Relaxed structures from a DFT study of interstitial H in amorphous InGaZnO4 (cooled at 270 K/ps)

They can include metastable forms and reference structures, such as a clean host or a free molecule. Learned potentials proposed many of the starting structures, and made any amorphous part.

A periodic cell (24 Ga, 24 In, 96 O and 24 Zn atoms), relaxed in r2SCAN:
168
Lattice="12.8664 0 0 0 12.8664 0 0 0 12.8664" pbc="T T T"
Zn 2.408 5.55 0.084
O 0.601 6.226 0.102
O 4.105 6.359 0.114
O 0.687 11.309 0.07
In 7.06 0.344 0.183
O 6.724 6.958 0.419
Zn 9.513 10.745 0.552
O 9.705 6.68 0.686
O 11.628 4.308 0.93
Zn 3.596 12.542 0.856
Ga 3.139 9.211 1.025
Zn 10.574 0.628 1.115
O 5.082 0.995 1.095
Zn 8.86 2.994 1.071
Zn 8.127 8.136 1.124
O 7.976 11.677 1.218
O 4.022 10.796 1.273
In 3.513 2.593 1.405
O 5.196 3.87 1.448
O 1.969 4.098 1.434
O 12.425 1.438 1.494
Ga 0.195 3.247 1.455
In 0.048 10.059 1.558
O 2.235 0.954 1.694
O 7.774 1.551 1.799
Ga 10.575 5.55 1.853
Zn 5.1 6.489 1.878
O 1.618 8.782 2.025
O 10.852 9.968 2.084
O 4.315 8.357 2.221
Zn 6.13 2.321 2.293
O 9.171 4.427 2.383
O 10.1 0.187 2.942
Zn 7.919 12.648 2.927
O 8.239 8.497 3.023
In 4.912 10.333 3.132
O 0.328 11.614 3.118
In 0.762 0.878 3.233
O 3.705 5.821 3.206
O 11.096 6.717 3.194
Ga 2.176 4.613 3.266
Zn 11.243 11.578 3.304
O 0.509 3.331 3.418
O 6.564 6.272 3.374
Ga 7.8 4.867 3.511
In 2.687 7.759 3.65
O 6.099 11.935 3.577
O 3.435 3.195 3.699
O 1.213 6.145 3.653
In 10.203 8.667 3.655
O 6.585 3.46 3.791
Zn 4.946 4.618 4.087
Ga 6.968 7.907 4.25
O 3.125 10.127 4.333
Ga 12.493 6.62 4.414
Zn 1.619 11.215 4.592
O 8.061 0.659 4.745
O 5.645 9.069 4.659
O 2.143 0.436 4.824
In 10.093 1.222 4.802
O 12.235 1.208 4.839
O 10.666 10.52 4.779
O 0.03 8.368 4.927
Zn 3.522 1.82 5.094
Ga 12.449 3.288 5.087
Zn 7.096 2.321 5.242
O 10.548 3.22 5.157
O 8.343 5.067 5.232
O 12.306 5.193 5.638
In 6.317 12.261 5.614
O 5.422 1.337 5.66
O 2.991 7.697 5.716
O 10.419 8.107 5.719
O 5.51 4.982 5.963
O 7.57 7.606 6.024
Ga 11.719 9.585 6.077
O 7.726 10.814 6.07
Zn 9.488 11.396 6.11
In 4.079 9.434 6.172
O 0.366 11.354 6.18
In 0.738 0.626 6.441
O 0.896 2.776 6.376
Ga 9.453 4.103 6.439
Ga 7.069 5.864 6.521
Zn 1.306 7.909 6.496
O 9.899 0.399 6.844
O 8.186 2.781 6.834
O 4.747 11.423 6.805
O 3.563 2.691 6.925
Ga 9.451 7.361 7.054
Ga 4.519 4.342 7.337
O 10.712 10.625 7.438
Ga 12.274 5.386 7.482
O 8.705 5.661 7.538
O 0.038 9.136 7.473
In 7.261 9.493 7.492
Ga 8.587 1.301 7.84
In 5.255 1.539 7.755
O 5.385 8.822 7.766
O 2.708 9.908 7.85
O 7.017 0.321 7.895
Ga 1.94 3.299 7.865
O 10.763 4.015 7.855
O 0.735 6.664 7.884
Ga 1.029 10.724 7.869
O 2.956 4.888 8.043
O 10.981 6.686 8.099
Zn 11.17 12.429 8.142
O 1.943 12.475 8.069
O 12.374 1.122 8.236
O 6.132 6.107 8.303
O 8.836 8.497 8.386
Ga 3.735 11.621 8.373
O 5.596 3.445 8.585
O 0.342 4.168 8.621
Ga 11.901 2.839 8.82
Ga 5.24 7.564 9.033
O 4.402 0.367 9.143
In 12.261 8.028 9.116
Zn 9.807 10.156 9.148
Ga 6.639 4.713 9.434
In 2.039 6.095 9.426
O 2.061 2.276 9.488
In 9.785 5.464 9.502
Zn 1.162 0.524 9.589
O 7.6 10.447 9.562
O 8.867 1.123 9.7
O 3.591 7.44 9.725
Zn 7.472 12.463 9.74
O 8.283 4.055 9.769
O 0.781 10.504 9.754
O 10.65 11.83 9.902
O 4.072 10.707 10.001
In 2.558 9.32 10.14
O 11.002 9.134 10.334
O 1 7.731 10.397
O 11.29 2.941 10.538
Zn 8.036 8.638 10.62
Zn 5.827 10.4 10.595
O 6 8.272 10.686
O 11.392 6.062 10.793
O 8.774 6.837 10.829
O 12.773 0.281 10.994
In 10.687 0.801 11.014
O 5.779 5.317 10.964
In 4.624 0.814 11.144
Zn 8.336 2.617 11.075
Ga 2.195 3.056 11.138
O 1.818 4.856 11.066
In 12.194 10.928 11.281
O 6.276 12.177 11.334
O 6.456 1.919 11.53
In 12.468 4.582 11.746
O 2.852 0.182 11.94
Ga 5.462 6.924 11.91
In 10.544 7.787 11.943
O 3.804 2.816 11.994
O 2.502 8.808 12.238
Ga 0.88 7.861 12.278
O 0.768 2.771 12.359
In 5.756 3.749 12.351
Zn 8.216 5.846 12.431
O 8.877 9.138 12.46
O 9.485 1.636 12.56
O 7.879 4.008 12.594
O 12.268 8.896 12.653
O 10.779 12.027 12.656
In 0.916 0.517 12.816

A periodic cell (24 Ga, 1 H, 24 In, 96 O and 24 Zn atoms, charge +1), relaxed in r2SCAN:
169
Lattice="12.8664 0 0 0 12.8664 0 0 0 12.8664" pbc="T T T"
O 0.751 11.285 0.019
In 7.326 0.403 0.069
Zn 2.374 5.612 0.121
O 0.54 6.24 0.081
O 3.908 6.788 0.23
O 6.669 6.887 0.503
Zn 9.605 10.749 0.643
O 9.685 6.688 0.684
O 4.305 10.524 0.721
O 11.651 4.282 0.912
Ga 3.279 8.838 0.87
O 5.114 0.998 0.951
Zn 3.805 12.393 0.987
Zn 10.638 0.616 1.14
Zn 8.91 3.008 1.066
Zn 8.106 8.084 1.177
O 8.044 11.715 1.211
In 3.517 2.562 1.367
Ga 0.244 3.248 1.426
O 5.185 3.885 1.374
O 2.033 4.131 1.433
O 12.483 1.425 1.515
In 0.175 10.033 1.536
O 2.366 0.797 1.66
O 7.787 1.592 1.784
Ga 10.597 5.552 1.821
Zn 5.162 6.458 1.961
O 1.755 8.73 1.972
O 10.956 9.981 2.081
Zn 6.135 2.341 2.249
O 4.412 8.358 2.311
O 9.201 4.43 2.385
O 10.147 0.17 2.946
Zn 7.939 12.675 2.885
O 8.269 8.518 3.045
O 11.16 6.716 3.136
In 4.964 10.247 3.055
O 0.406 11.602 3.087
In 0.831 0.88 3.233
O 3.751 5.812 3.236
Ga 2.221 4.592 3.283
Zn 11.327 11.575 3.32
O 0.563 3.302 3.391
O 6.608 6.271 3.416
O 5.986 11.957 3.445
Ga 7.833 4.849 3.528
In 10.267 8.661 3.593
O 3.481 3.158 3.69
O 1.254 6.113 3.685
In 2.678 7.767 3.679
O 6.586 3.448 3.779
Zn 4.971 4.603 4.148
Ga 7 7.92 4.265
O 3.197 10.158 4.281
Ga 12.509 6.607 4.414
Zn 1.692 11.239 4.585
O 8.04 0.599 4.688
O 5.738 9.152 4.698
O 2.186 0.439 4.821
In 10.099 1.186 4.808
O 12.263 1.196 4.815
O 10.684 10.507 4.77
O 0.126 8.363 4.864
Zn 3.563 1.812 5.14
O 10.55 3.186 5.148
Ga 12.455 3.274 5.064
Zn 7.126 2.28 5.22
O 8.341 5.048 5.249
In 6.268 12.194 5.497
O 12.298 5.167 5.617
O 10.535 8.038 5.615
O 5.481 1.291 5.724
O 3.052 7.749 5.726
O 5.512 4.98 6.03
O 7.589 7.596 6.017
Ga 11.775 9.583 6.033
Zn 9.504 11.345 6.136
O 0.424 11.37 6.147
In 4.125 9.486 6.182
O 7.701 10.89 6.189
O 0.945 2.772 6.327
In 0.741 0.64 6.427
Ga 9.446 4.07 6.44
Zn 1.34 7.848 6.476
Ga 7.062 5.873 6.564
O 9.905 0.358 6.808
O 8.194 2.728 6.809
O 4.75 11.477 6.848
Ga 9.498 7.34 6.92
O 3.597 2.632 6.973
Ga 4.481 4.301 7.359
O 0.11 9.125 7.406
O 10.791 10.619 7.438
Ga 12.249 5.333 7.482
O 8.7 5.682 7.514
In 7.313 9.416 7.511
In 5.348 1.547 7.815
O 10.736 4.038 7.842
O 0.714 6.627 7.833
O 5.386 8.917 7.833
Ga 1.04 10.746 7.841
Ga 8.725 1.336 7.908
Ga 1.887 3.275 7.875
O 2.748 9.958 7.884
O 2.906 4.857 8.017
O 10.99 6.687 8.054
O 1.957 12.501 8.094
O 12.363 1.166 8.244
O 8.978 8.481 8.241
Zn 11.175 12.441 8.151
O 7.149 0.467 8.253
O 6.136 6.247 8.39
Ga 3.725 11.623 8.443
O 0.292 4.111 8.64
O 5.569 3.494 8.653
Ga 11.696 2.842 8.912
In 12.201 8.093 9.039
Ga 5.204 7.694 9.129
Zn 9.761 10.183 9.139
O 4.593 0.278 9.221
In 1.976 6.051 9.395
Zn 1.067 0.626 9.511
O 9.599 1.752 9.471
O 2.134 2.269 9.496
Ga 6.527 4.828 9.501
In 9.629 5.756 9.483
O 7.729 10.349 9.531
Zn 6.897 12.061 9.648
O 3.51 7.434 9.66
O 0.703 10.458 9.694
O 8.204 4.289 9.845
O 10.624 11.879 9.915
In 2.458 9.255 10.056
O 3.846 10.793 10.211
O 0.893 7.665 10.338
O 10.979 9.177 10.326
O 11.52 3.02 10.738
O 11.239 6.142 10.829
Zn 8.528 2.736 10.947
O 8.598 7.047 10.869
O 5.782 8.403 10.897
Zn 7.803 8.877 10.853
O 12.836 0.258 11.003
In 10.776 0.81 11.043
Ga 2.215 3.069 11.133
O 1.834 4.863 11.115
O 5.625 5.335 11.073
In 4.756 0.897 11.201
In 12.177 10.916 11.262
O 6.646 1.907 11.431
H 2.914 11.99 11.4
O 6.179 12.097 11.489
In 12.422 4.676 11.725
Zn 5.068 10.483 11.68
O 3.864 2.728 11.934
In 10.454 7.875 11.936
O 2.983 12.819 11.924
Ga 5.394 6.946 12.009
Ga 0.776 7.863 12.198
O 2.351 8.859 12.157
In 5.885 3.676 12.333
Zn 8.209 5.881 12.404
O 9.435 1.561 12.529
O 0.972 2.634 12.463
O 7.97 4.024 12.571
O 8.821 9.195 12.585
O 12.221 8.929 12.653
O 10.848 12.036 12.688
In 0.928 0.473 12.859

A periodic cell (24 Ga, 1 H, 24 In, 96 O and 24 Zn atoms, charge +1), relaxed in HSE06:
169
Lattice="12.8664 0 0 0 12.8664 0 0 0 12.8664" pbc="T T T"
O 0.746 11.301 0.019
In 7.317 0.421 0.08
Zn 2.379 5.611 0.105
O 0.552 6.242 0.057
O 3.927 6.768 0.217
O 6.678 6.886 0.489
Zn 9.604 10.746 0.623
O 9.7 6.684 0.673
O 4.274 10.555 0.741
O 11.665 4.296 0.914
Ga 3.257 8.876 0.879
O 5.091 1.014 0.992
Zn 3.777 12.427 1.011
Zn 10.631 0.601 1.141
Zn 8.899 3.011 1.066
Zn 8.127 8.067 1.175
O 8.059 11.74 1.192
In 3.509 2.571 1.356
Ga 0.245 3.251 1.429
O 5.176 3.873 1.373
O 2.033 4.128 1.431
O 12.482 1.432 1.512
In 0.167 10.046 1.523
O 2.338 0.828 1.654
O 7.775 1.596 1.781
Ga 10.595 5.551 1.819
Zn 5.165 6.477 1.948
O 1.75 8.764 1.992
O 10.971 9.968 2.092
Zn 6.122 2.338 2.266
O 4.397 8.378 2.296
O 9.2 4.436 2.387
Zn 7.947 12.677 2.886
O 10.163 0.17 2.964
O 11.16 6.709 3.137
O 8.289 8.494 3.051
In 4.965 10.238 3.088
O 0.408 11.614 3.079
In 0.813 0.885 3.231
O 3.756 5.823 3.225
Ga 2.231 4.594 3.273
Zn 11.332 11.56 3.334
O 0.561 3.303 3.39
O 6.618 6.262 3.413
Ga 7.839 4.84 3.541
O 6.009 11.924 3.468
In 10.278 8.651 3.598
O 3.484 3.176 3.69
O 1.266 6.114 3.679
In 2.693 7.749 3.66
O 6.594 3.445 3.788
Zn 4.978 4.614 4.145
Ga 7.016 7.903 4.27
O 3.224 10.204 4.303
Ga 12.516 6.588 4.397
Zn 1.697 11.264 4.583
O 8.052 0.598 4.694
O 5.734 9.114 4.689
O 2.175 0.464 4.807
In 10.103 1.186 4.819
O 12.264 1.2 4.82
O 10.681 10.492 4.776
O 0.079 8.337 4.883
Zn 3.558 1.827 5.135
Ga 12.46 3.265 5.065
Zn 7.128 2.27 5.233
O 10.556 3.174 5.158
O 8.346 5.029 5.261
In 6.268 12.192 5.508
O 12.308 5.16 5.609
O 10.491 8.044 5.625
O 5.48 1.278 5.733
O 3.031 7.786 5.694
O 5.515 4.977 6.028
O 7.588 7.575 6.021
Ga 11.729 9.547 6.052
Zn 9.49 11.341 6.131
In 4.133 9.485 6.184
O 7.686 10.886 6.205
O 0.442 11.4 6.163
O 0.947 2.764 6.336
In 0.749 0.643 6.424
Ga 9.454 4.054 6.452
Zn 1.323 7.863 6.459
Ga 7.068 5.857 6.566
O 9.89 0.356 6.815
O 8.204 2.718 6.821
Ga 9.475 7.333 6.932
O 4.762 11.465 6.863
O 3.609 2.645 6.97
Ga 4.501 4.307 7.369
O 0.096 9.142 7.408
O 10.769 10.613 7.435
Ga 12.251 5.349 7.467
O 8.707 5.669 7.521
In 7.31 9.423 7.528
In 5.337 1.538 7.812
O 10.757 4.03 7.842
O 0.715 6.639 7.826
O 5.4 8.88 7.808
Ga 1.048 10.751 7.839
Ga 8.705 1.323 7.923
Ga 1.912 3.281 7.864
O 2.751 9.962 7.882
O 2.927 4.859 8.025
O 10.991 6.689 8.06
Zn 11.161 12.444 8.146
O 1.962 12.504 8.099
O 7.123 0.456 8.245
O 12.363 1.171 8.238
O 8.957 8.474 8.246
O 6.116 6.204 8.38
Ga 3.719 11.629 8.441
O 5.587 3.475 8.642
O 0.32 4.137 8.611
Ga 11.774 2.867 8.892
In 12.21 8.091 9.031
Ga 5.202 7.667 9.111
Zn 9.772 10.175 9.147
O 4.562 0.3 9.222
In 1.975 6.055 9.38
Zn 1.063 0.63 9.508
O 9.505 1.679 9.53
O 2.115 2.284 9.493
Ga 6.535 4.806 9.503
In 9.643 5.748 9.486
O 7.742 10.349 9.537
O 3.496 7.443 9.62
O 0.722 10.466 9.697
Zn 6.915 12.058 9.657
O 8.216 4.299 9.855
O 10.66 11.874 9.918
In 2.465 9.253 10.049
O 3.845 10.789 10.206
O 0.898 7.671 10.324
O 11 9.165 10.32
O 11.531 3.019 10.703
O 11.242 6.124 10.836
O 5.808 8.324 10.846
Zn 7.795 8.851 10.849
O 8.633 7.037 10.865
O 12.834 0.276 11.012
In 10.771 0.811 11.035
Zn 8.509 2.73 10.951
Ga 2.205 3.077 11.129
O 1.826 4.865 11.091
O 5.634 5.303 11.073
In 4.746 0.922 11.184
In 12.191 10.928 11.253
H 2.892 12.021 11.402
O 6.624 1.913 11.464
O 6.17 12.137 11.491
In 12.421 4.668 11.729
Zn 5 10.591 11.728
O 3.852 2.73 11.931
In 10.462 7.87 11.924
O 2.987 12.839 11.925
Ga 5.404 6.922 11.996
Ga 0.773 7.863 12.18
O 2.359 8.844 12.155
In 5.884 3.677 12.351
Zn 8.22 5.876 12.398
O 9.456 1.557 12.545
O 0.958 2.654 12.458
O 7.962 4.021 12.571
O 12.226 8.928 12.646
O 8.833 9.182 12.579
O 10.858 12.027 12.678
In 0.91 0.489 12.861

A periodic cell (24 Ga, 1 H, 24 In, 96 O and 24 Zn atoms, charge +1), relaxed in r2SCAN:
169
Lattice="12.8664 0 0 0 12.8664 0 0 0 12.8664" pbc="T T T"
O 10.829 12.074 0.028
In 7.107 0.367 0.138
Zn 2.389 5.638 0.114
O 0.577 6.31 0.059
O 3.918 6.826 0.136
O 0.414 11.401 0.131
H 11.771 11.845 0.292
O 6.687 6.842 0.442
O 9.727 6.683 0.644
Zn 9.537 10.694 0.723
Ga 3.315 8.82 0.839
O 11.7 4.315 0.892
O 4.154 10.628 0.896
Zn 8.955 3.042 1.041
Zn 8.12 8.033 1.137
Zn 10.585 0.836 1.222
O 5.148 1.101 1.174
O 8.012 11.725 1.209
Zn 3.811 12.538 1.169
In 3.559 2.655 1.435
Ga 0.265 3.237 1.411
O 5.234 3.983 1.42
O 2.031 4.167 1.427
O 12.51 1.427 1.492
In 0.185 9.943 1.582
O 2.358 0.914 1.73
O 7.843 1.599 1.725
Ga 10.632 5.57 1.805
Zn 5.198 6.407 1.896
O 1.776 8.661 1.92
O 10.955 9.959 2.089
O 4.463 8.331 2.249
Zn 6.2 2.35 2.312
O 9.246 4.441 2.378
Zn 7.981 12.7 2.883
O 10.16 0.18 2.977
O 8.278 8.495 3.005
In 4.975 10.244 3.009
O 11.174 6.738 3.125
O 0.416 11.564 3.082
In 0.805 0.861 3.223
O 3.76 5.816 3.19
Ga 2.208 4.613 3.285
Zn 11.337 11.574 3.317
O 0.566 3.318 3.387
O 6.633 6.247 3.393
O 6.011 11.95 3.416
Ga 7.875 4.844 3.522
In 2.74 7.75 3.641
In 10.252 8.664 3.617
O 3.485 3.19 3.693
O 1.267 6.142 3.679
O 6.636 3.445 3.794
Zn 4.99 4.615 4.11
Ga 7.016 7.899 4.241
O 3.206 10.126 4.24
Ga 12.523 6.633 4.399
O 5.749 9.13 4.639
Zn 1.712 11.217 4.57
O 8.051 0.61 4.694
O 2.191 0.423 4.801
O 12.266 1.181 4.816
O 0.112 8.396 4.849
O 10.675 10.531 4.78
In 10.106 1.172 4.859
Zn 3.567 1.805 5.108
Ga 12.469 3.272 5.052
O 10.569 3.168 5.177
O 8.38 5.01 5.246
Zn 7.138 2.291 5.259
In 6.292 12.179 5.459
O 12.31 5.171 5.58
O 10.531 8.061 5.626
O 5.486 1.272 5.68
O 3.06 7.719 5.69
O 5.554 4.905 5.972
O 7.612 7.557 5.986
Ga 11.774 9.607 6.034
In 4.161 9.446 6.126
O 7.716 10.857 6.138
O 0.416 11.352 6.113
Zn 9.505 11.357 6.166
O 0.95 2.758 6.322
In 0.758 0.624 6.409
Zn 1.354 7.894 6.441
Ga 9.464 4.047 6.468
Ga 7.084 5.831 6.528
O 4.799 11.437 6.813
O 9.892 0.364 6.866
O 3.621 2.623 6.94
O 8.204 2.71 6.855
Ga 9.472 7.344 6.91
Ga 4.558 4.297 7.361
Ga 12.276 5.352 7.429
O 0.092 9.13 7.411
O 8.717 5.66 7.51
In 7.307 9.467 7.543
O 10.797 10.655 7.472
O 5.425 8.783 7.712
In 5.343 1.49 7.769
Ga 1.969 3.263 7.831
O 0.735 6.645 7.791
O 2.75 9.925 7.771
Ga 1.062 10.735 7.791
O 10.786 4.03 7.852
Ga 8.674 1.301 7.975
O 2.968 4.849 7.984
O 10.995 6.674 8.006
O 1.98 12.493 8.031
O 8.968 8.492 8.231
Zn 11.169 12.465 8.202
O 7.106 0.389 8.266
O 12.405 1.159 8.257
O 6.084 6.068 8.291
Ga 3.747 11.589 8.375
O 0.386 4.154 8.578
O 5.584 3.398 8.651
Ga 11.864 2.88 8.85
Ga 5.246 7.576 9.028
In 12.22 8.023 9.018
Zn 9.765 10.191 9.148
O 4.517 0.282 9.181
In 1.99 6.025 9.342
Zn 1.157 0.591 9.499
O 2.173 2.28 9.504
Ga 6.551 4.732 9.488
In 9.684 5.697 9.46
O 7.762 10.386 9.539
O 9.48 1.651 9.577
O 3.544 7.372 9.581
O 0.843 10.494 9.661
Zn 6.769 12.014 9.735
O 8.24 4.255 9.844
In 2.56 9.205 9.951
O 4.051 10.627 9.994
O 10.708 11.904 10.016
O 0.961 7.692 10.297
O 11.038 9.185 10.275
O 11.601 3.048 10.654
O 5.948 8.126 10.681
O 11.336 6.167 10.753
O 8.711 7.032 10.838
Zn 7.788 8.847 10.823
O 0.055 0.253 11.008
In 10.897 0.937 11.025
Zn 8.486 2.688 10.981
O 5.618 5.242 11.033
In 4.635 1.005 11.117
Ga 2.219 3.11 11.137
O 1.824 4.892 11.094
In 12.274 10.872 11.117
O 6.597 1.916 11.483
O 5.992 12.173 11.529
In 12.466 4.709 11.722
Zn 4.307 11.074 11.811
Ga 5.425 6.889 11.919
In 10.492 7.882 11.897
O 3.85 2.8 11.993
Ga 0.845 7.914 12.149
O 2.385 9.001 12.117
O 3.124 12.781 12.088
Zn 8.255 5.873 12.342
O 0.96 2.666 12.439
In 5.908 3.691 12.386
O 9.644 1.685 12.548
O 7.994 4.027 12.557
O 12.264 8.956 12.603
O 8.843 9.181 12.559
In 1.133 0.495 12.804

A periodic cell (24 Ga, 1 H, 24 In, 96 O and 24 Zn atoms, charge +1), relaxed in HSE06:
169
Lattice="12.8664 0 0 0 12.8664 0 0 0 12.8664" pbc="T T T"
O 0.594 6.309 0.035
O 10.819 12.067 0.039
Zn 2.397 5.631 0.1
O 3.925 6.824 0.133
O 0.402 11.399 0.113
In 7.027 0.338 0.179
H 11.755 11.833 0.284
O 6.689 6.849 0.441
O 9.735 6.673 0.636
Zn 9.526 10.697 0.715
Ga 3.295 8.837 0.843
O 11.728 4.331 0.894
O 4.141 10.624 0.903
Zn 8.945 3.042 1.029
Zn 8.14 8.018 1.146
Zn 10.605 0.83 1.224
O 5.133 1.076 1.198
O 8.001 11.728 1.209
Zn 3.783 12.53 1.172
In 3.555 2.637 1.425
Ga 0.277 3.237 1.409
O 5.228 3.934 1.401
O 2.045 4.155 1.421
O 12.528 1.431 1.497
In 0.176 9.95 1.566
O 2.346 0.917 1.726
O 7.834 1.588 1.701
Ga 10.632 5.563 1.801
Zn 5.205 6.441 1.902
O 1.767 8.688 1.935
O 10.968 9.945 2.103
Zn 6.21 2.365 2.303
O 4.439 8.341 2.251
O 9.245 4.441 2.375
Zn 8.003 12.706 2.884
O 10.177 0.186 2.99
O 8.302 8.478 3.019
In 4.964 10.238 3.026
O 11.173 6.725 3.125
O 0.419 11.573 3.068
In 0.802 0.864 3.222
O 3.774 5.814 3.182
Ga 2.226 4.605 3.271
Zn 11.341 11.563 3.326
O 0.576 3.32 3.385
O 6.65 6.245 3.393
O 6.017 11.921 3.433
Ga 7.887 4.842 3.534
In 2.749 7.734 3.627
In 10.269 8.651 3.622
O 3.495 3.191 3.688
O 1.285 6.135 3.666
O 6.652 3.444 3.8
Zn 5.002 4.615 4.111
Ga 7.03 7.894 4.248
O 3.223 10.156 4.256
Ga 12.537 6.609 4.375
O 5.747 9.11 4.629
Zn 1.713 11.235 4.564
O 8.067 0.606 4.695
O 2.186 0.441 4.793
O 12.273 1.187 4.815
O 10.668 10.525 4.786
In 10.115 1.177 4.866
O 0.069 8.366 4.859
Zn 3.568 1.814 5.113
Ga 12.482 3.266 5.05
O 10.582 3.162 5.183
Zn 7.144 2.275 5.264
O 8.392 5.007 5.255
In 6.278 12.171 5.459
O 12.326 5.167 5.573
O 10.486 8.078 5.638
O 5.495 1.258 5.707
O 3.044 7.746 5.662
O 5.558 4.911 5.977
O 7.606 7.543 5.99
Ga 11.728 9.583 6.049
In 4.165 9.443 6.124
O 0.426 11.377 6.118
O 7.694 10.881 6.186
Zn 9.491 11.36 6.163
O 0.96 2.747 6.323
In 0.763 0.625 6.403
Zn 1.338 7.903 6.423
Ga 9.474 4.042 6.47
Ga 7.089 5.824 6.531
O 4.798 11.425 6.819
O 9.88 0.37 6.868
O 3.638 2.635 6.941
O 8.218 2.709 6.858
Ga 9.449 7.347 6.924
Ga 4.57 4.303 7.368
Ga 12.274 5.372 7.418
O 0.074 9.143 7.401
O 8.719 5.66 7.519
O 10.777 10.659 7.473
In 7.296 9.484 7.572
O 5.431 8.774 7.707
In 5.346 1.494 7.783
Ga 1.982 3.271 7.819
O 10.799 4.04 7.843
O 0.733 6.66 7.788
O 2.743 9.922 7.76
Ga 1.064 10.736 7.778
Ga 8.674 1.31 7.987
O 2.981 4.853 7.99
O 10.993 6.686 8.018
O 1.976 12.488 8.032
O 12.403 1.167 8.244
O 8.944 8.496 8.236
Zn 11.154 12.474 8.203
O 7.104 0.42 8.312
O 6.078 6.058 8.295
Ga 3.736 11.592 8.37
O 0.399 4.174 8.542
O 5.601 3.401 8.644
Ga 11.896 2.899 8.827
Ga 5.235 7.567 9.021
In 12.226 8.039 9.009
O 4.495 0.297 9.177
Zn 9.771 10.188 9.155
In 1.985 6.027 9.329
Zn 1.151 0.605 9.487
O 2.154 2.295 9.493
Ga 6.559 4.732 9.492
In 9.684 5.705 9.464
O 9.473 1.645 9.596
O 3.527 7.381 9.556
O 7.768 10.386 9.557
O 0.833 10.479 9.647
Zn 6.798 12.024 9.761
O 8.247 4.268 9.862
In 2.549 9.203 9.939
O 4.016 10.633 9.988
O 10.727 11.92 10.025
O 0.954 7.692 10.284
O 11.048 9.182 10.275
O 11.648 3.054 10.628
O 5.942 8.103 10.673
O 11.317 6.154 10.77
O 8.72 7.03 10.841
Zn 7.779 8.834 10.833
O 0.06 0.264 11.01
In 10.917 0.967 11.016
Zn 8.481 2.682 10.996
O 5.627 5.231 11.04
In 4.624 0.994 11.11
Ga 2.211 3.108 11.13
O 1.814 4.887 11.073
In 12.28 10.884 11.101
O 6.584 1.889 11.512
O 5.967 12.168 11.534
In 12.464 4.716 11.723
Zn 4.276 11.077 11.806
Ga 5.428 6.878 11.922
In 10.492 7.879 11.893
O 3.846 2.785 11.973
Ga 0.837 7.915 12.132
O 2.384 8.987 12.11
O 3.114 12.787 12.092
Zn 8.254 5.867 12.343
O 0.974 2.658 12.444
In 5.898 3.673 12.374
O 9.732 1.741 12.559
O 7.969 4.023 12.555
O 12.26 8.946 12.601
O 8.852 9.17 12.565
In 1.123 0.494 12.805
